Relaxed structures: Fm-3m Ni(100) on Pm-3m TbHg(100)

9 cells of Ni(100) on 4 of TbHg(100), with [01-1] along [010]; the film is strained by +0.4% and +0.4% in the plane and −0.5% along its normal. The learned potential PET-MAD placed the film on the substrate, for up to three pairs of terminations. DFT then relaxed up to 6 Å on each side of the interface, with the rest of the substrate held and the rest of the film rigid, and the same atoms of each slab alone.

The interface (Hg16Ni63Tb16), relaxed in r2SCAN+rVV10:
95
Lattice="7.3893 0 0 0 7.3893 0 0 0 38.4" pbc="T T F"
Hg 1.845 1.84 6.542
Hg 5.54 1.84 6.542
Hg 1.845 5.535 6.542
Hg 5.54 5.535 6.542
Tb 3.694 3.689 8.193
Tb 7.388 3.689 8.193
Tb 3.694 7.384 8.193
Tb 7.388 7.384 8.193
Hg 1.849 1.853 10.073
Hg 5.544 1.853 10.073
Hg 1.849 5.548 10.073
Hg 5.544 5.548 10.073
Tb 0 0 11.919
Tb 3.695 0 11.919
Tb 0 3.695 11.919
Tb 3.695 3.695 11.919
Hg 1.847 1.847 13.766
Hg 5.542 1.847 13.766
Hg 1.847 5.542 13.766
Hg 5.542 5.542 13.766
Tb 3.688 0.001 15.638
Tb 0.004 7.385 15.646
Tb 0.005 3.693 15.655
Tb 3.688 3.698 15.653
Hg 5.541 1.847 17.424
Hg 5.538 5.541 17.433
Hg 1.844 1.843 17.456
Hg 1.846 5.544 17.459
Tb 3.736 0.003 19.33
Tb 7.34 0.016 19.342
Tb 3.73 3.672 19.352
Tb 7.347 3.692 19.359
Ni 5.398 1.379 21.294
Ni 5.399 6.191 21.33
Ni 2.87 1.381 21.446
Ni 0.472 1.387 21.513
Ni 5.403 3.791 21.515
Ni 0.47 6.18 21.541
Ni 2.87 6.187 21.479
Ni 0.471 3.788 21.723
Ni 2.863 3.789 21.655
Ni 4.158 0.094 23.081
Ni 6.581 0.094 23.118
Ni 1.69 0.093 23.19
Ni 4.16 2.523 23.187
Ni 6.579 2.522 23.229
Ni 4.16 5.044 23.203
Ni 6.58 5.045 23.243
Ni 1.691 2.525 23.294
Ni 1.69 5.042 23.308
Ni 0.437 1.304 24.932
Ni 2.931 1.304 24.928
Ni 5.368 1.303 24.916
Ni 0.436 3.782 24.947
Ni 2.932 3.783 24.943
Ni 5.368 3.783 24.93
Ni 0.437 6.27 24.935
Ni 2.931 6.269 24.931
Ni 5.368 6.27 24.918
Ni 1.68 0.09 26.652
Ni 4.144 0.09 26.652
Ni 6.607 0.09 26.652
Ni 1.68 2.554 26.652
Ni 4.144 2.554 26.652
Ni 6.607 2.554 26.652
Ni 1.68 5.017 26.652
Ni 4.144 5.017 26.652
Ni 6.607 5.017 26.652
Ni 0.449 1.322 28.379
Ni 2.912 1.322 28.379
Ni 5.375 1.322 28.379
Ni 0.449 3.785 28.379
Ni 2.912 3.785 28.379
Ni 5.375 3.785 28.379
Ni 0.449 6.248 28.379
Ni 2.912 6.248 28.379
Ni 5.375 6.248 28.379
Ni 1.68 0.09 30.105
Ni 4.144 0.09 30.105
Ni 6.607 0.09 30.105
Ni 1.68 2.554 30.105
Ni 4.144 2.554 30.105
Ni 6.607 2.554 30.105
Ni 1.68 5.017 30.105
Ni 4.144 5.017 30.105
Ni 6.607 5.017 30.105
Ni 0.449 1.322 31.832
Ni 2.912 1.322 31.832
Ni 5.375 1.322 31.832
Ni 0.449 3.785 31.832
Ni 2.912 3.785 31.832
Ni 5.375 3.785 31.832
Ni 0.449 6.248 31.832
Ni 2.912 6.248 31.832
Ni 5.375 6.248 31.832

The strained slab of Fm-3m Ni(100) alone (Ni63), relaxed in r2SCAN+rVV10:
63
Lattice="7.3893 0 0 0 7.3893 0 0 0 24" pbc="T T F"
Ni 0.456 1.318 6.879
Ni 2.919 1.318 6.879
Ni 5.382 1.318 6.879
Ni 0.456 3.781 6.879
Ni 2.919 3.781 6.879
Ni 5.382 3.781 6.879
Ni 0.456 6.244 6.879
Ni 2.919 6.244 6.879
Ni 5.382 6.244 6.879
Ni 1.687 0.086 8.544
Ni 4.151 0.086 8.544
Ni 6.614 0.086 8.544
Ni 1.687 2.549 8.544
Ni 4.151 2.549 8.544
Ni 6.614 2.549 8.544
Ni 1.687 5.012 8.544
Ni 4.151 5.012 8.544
Ni 6.614 5.012 8.544
Ni 0.456 1.318 10.281
Ni 2.919 1.318 10.281
Ni 5.382 1.318 10.281
Ni 0.456 3.781 10.281
Ni 2.919 3.781 10.281
Ni 5.382 3.781 10.281
Ni 0.456 6.244 10.281
Ni 2.919 6.244 10.281
Ni 5.382 6.244 10.281
Ni 1.687 0.086 12
Ni 4.151 0.086 12
Ni 6.614 0.086 12
Ni 1.687 2.549 12
Ni 4.151 2.549 12
Ni 6.614 2.549 12
Ni 1.687 5.012 12
Ni 4.151 5.012 12
Ni 6.614 5.012 12
Ni 0.456 1.318 13.727
Ni 2.919 1.318 13.727
Ni 5.382 1.318 13.727
Ni 0.456 3.781 13.727
Ni 2.919 3.781 13.727
Ni 5.382 3.781 13.727
Ni 0.456 6.244 13.727
Ni 2.919 6.244 13.727
Ni 5.382 6.244 13.727
Ni 1.687 0.086 15.453
Ni 4.151 0.086 15.453
Ni 6.614 0.086 15.453
Ni 1.687 2.549 15.453
Ni 4.151 2.549 15.453
Ni 6.614 2.549 15.453
Ni 1.687 5.012 15.453
Ni 4.151 5.012 15.453
Ni 6.614 5.012 15.453
Ni 0.456 1.318 17.18
Ni 2.919 1.318 17.18
Ni 5.382 1.318 17.18
Ni 0.456 3.781 17.18
Ni 2.919 3.781 17.18
Ni 5.382 3.781 17.18
Ni 0.456 6.244 17.18
Ni 2.919 6.244 17.18
Ni 5.382 6.244 17.18

The interface (Hg16Ni63Tb16), relaxed in r2SCAN+rVV10:
95
Lattice="7.3893 0 0 0 7.3893 0 0 0 38.4" pbc="T T F"
Tb 0.001 3.691 6.761
Tb 3.696 3.691 6.761
Tb 0.001 7.385 6.761
Tb 3.696 7.385 6.761
Hg 1.847 1.851 8.423
Hg 5.542 1.851 8.423
Hg 1.847 5.545 8.423
Hg 5.542 5.545 8.423
Tb 0.001 3.691 10.4
Tb 3.695 3.691 10.4
Tb 0.001 7.386 10.4
Tb 3.695 7.386 10.4
Hg 1.847 1.847 12.207
Hg 5.542 1.847 12.207
Hg 1.847 5.542 12.207
Hg 5.542 5.542 12.207
Tb 0 0 14.054
Tb 3.695 0 14.054
Tb 0 3.695 14.054
Tb 3.695 3.695 14.054
Hg 1.632 2.06 16.033
Hg 5.751 2.057 16.027
Hg 1.634 5.339 16.026
Hg 5.75 5.339 16.024
Tb 3.692 0.004 17.155
Tb 7.386 0.003 17.805
Tb 3.693 3.7 17.794
Tb 7.387 3.7 19.025
Hg 2.178 1.522 19.279
Hg 5.205 1.521 19.279
Hg 2.179 5.878 19.279
Hg 5.205 5.878 19.279
Ni 3.692 0.006 21.194
Ni 1.184 0.006 21.259
Ni 6.199 0.006 21.26
Ni 3.692 2.514 21.261
Ni 3.692 4.888 21.262
Ni 1.183 2.515 21.356
Ni 6.2 2.515 21.356
Ni 1.183 4.888 21.356
Ni 6.2 4.888 21.356
Ni 2.477 1.222 22.966
Ni 4.907 1.222 22.966
Ni 7.386 1.228 23.003
Ni 2.47 3.701 23.004
Ni 4.913 3.701 23.004
Ni 2.477 6.181 22.966
Ni 4.907 6.181 22.966
Ni 7.386 6.175 23.003
Ni 7.386 3.701 23.071
Ni 1.235 0.007 24.714
Ni 3.692 0.007 24.721
Ni 6.148 0.007 24.714
Ni 1.241 2.458 24.725
Ni 3.692 2.463 24.714
Ni 6.143 2.458 24.725
Ni 1.241 4.945 24.725
Ni 3.692 4.939 24.714
Ni 6.143 4.945 24.725
Ni 2.46 1.238 26.449
Ni 4.923 1.238 26.449
Ni 7.386 1.238 26.449
Ni 2.46 3.701 26.449
Ni 4.923 3.701 26.449
Ni 7.386 3.701 26.449
Ni 2.46 6.164 26.449
Ni 4.923 6.164 26.449
Ni 7.386 6.164 26.449
Ni 1.229 0.007 28.175
Ni 3.692 0.007 28.175
Ni 6.155 0.007 28.175
Ni 1.229 2.47 28.175
Ni 3.692 2.47 28.175
Ni 6.155 2.47 28.175
Ni 1.229 4.933 28.175
Ni 3.692 4.933 28.175
Ni 6.155 4.933 28.175
Ni 2.46 1.238 29.902
Ni 4.923 1.238 29.902
Ni 7.386 1.238 29.902
Ni 2.46 3.701 29.902
Ni 4.923 3.701 29.902
Ni 7.386 3.701 29.902
Ni 2.46 6.164 29.902
Ni 4.923 6.164 29.902
Ni 7.386 6.164 29.902
Ni 1.229 0.007 31.628
Ni 3.692 0.007 31.628
Ni 6.155 0.007 31.628
Ni 1.229 2.47 31.628
Ni 3.692 2.47 31.628
Ni 6.155 2.47 31.628
Ni 1.229 4.933 31.628
Ni 3.692 4.933 31.628
Ni 6.155 4.933 31.628
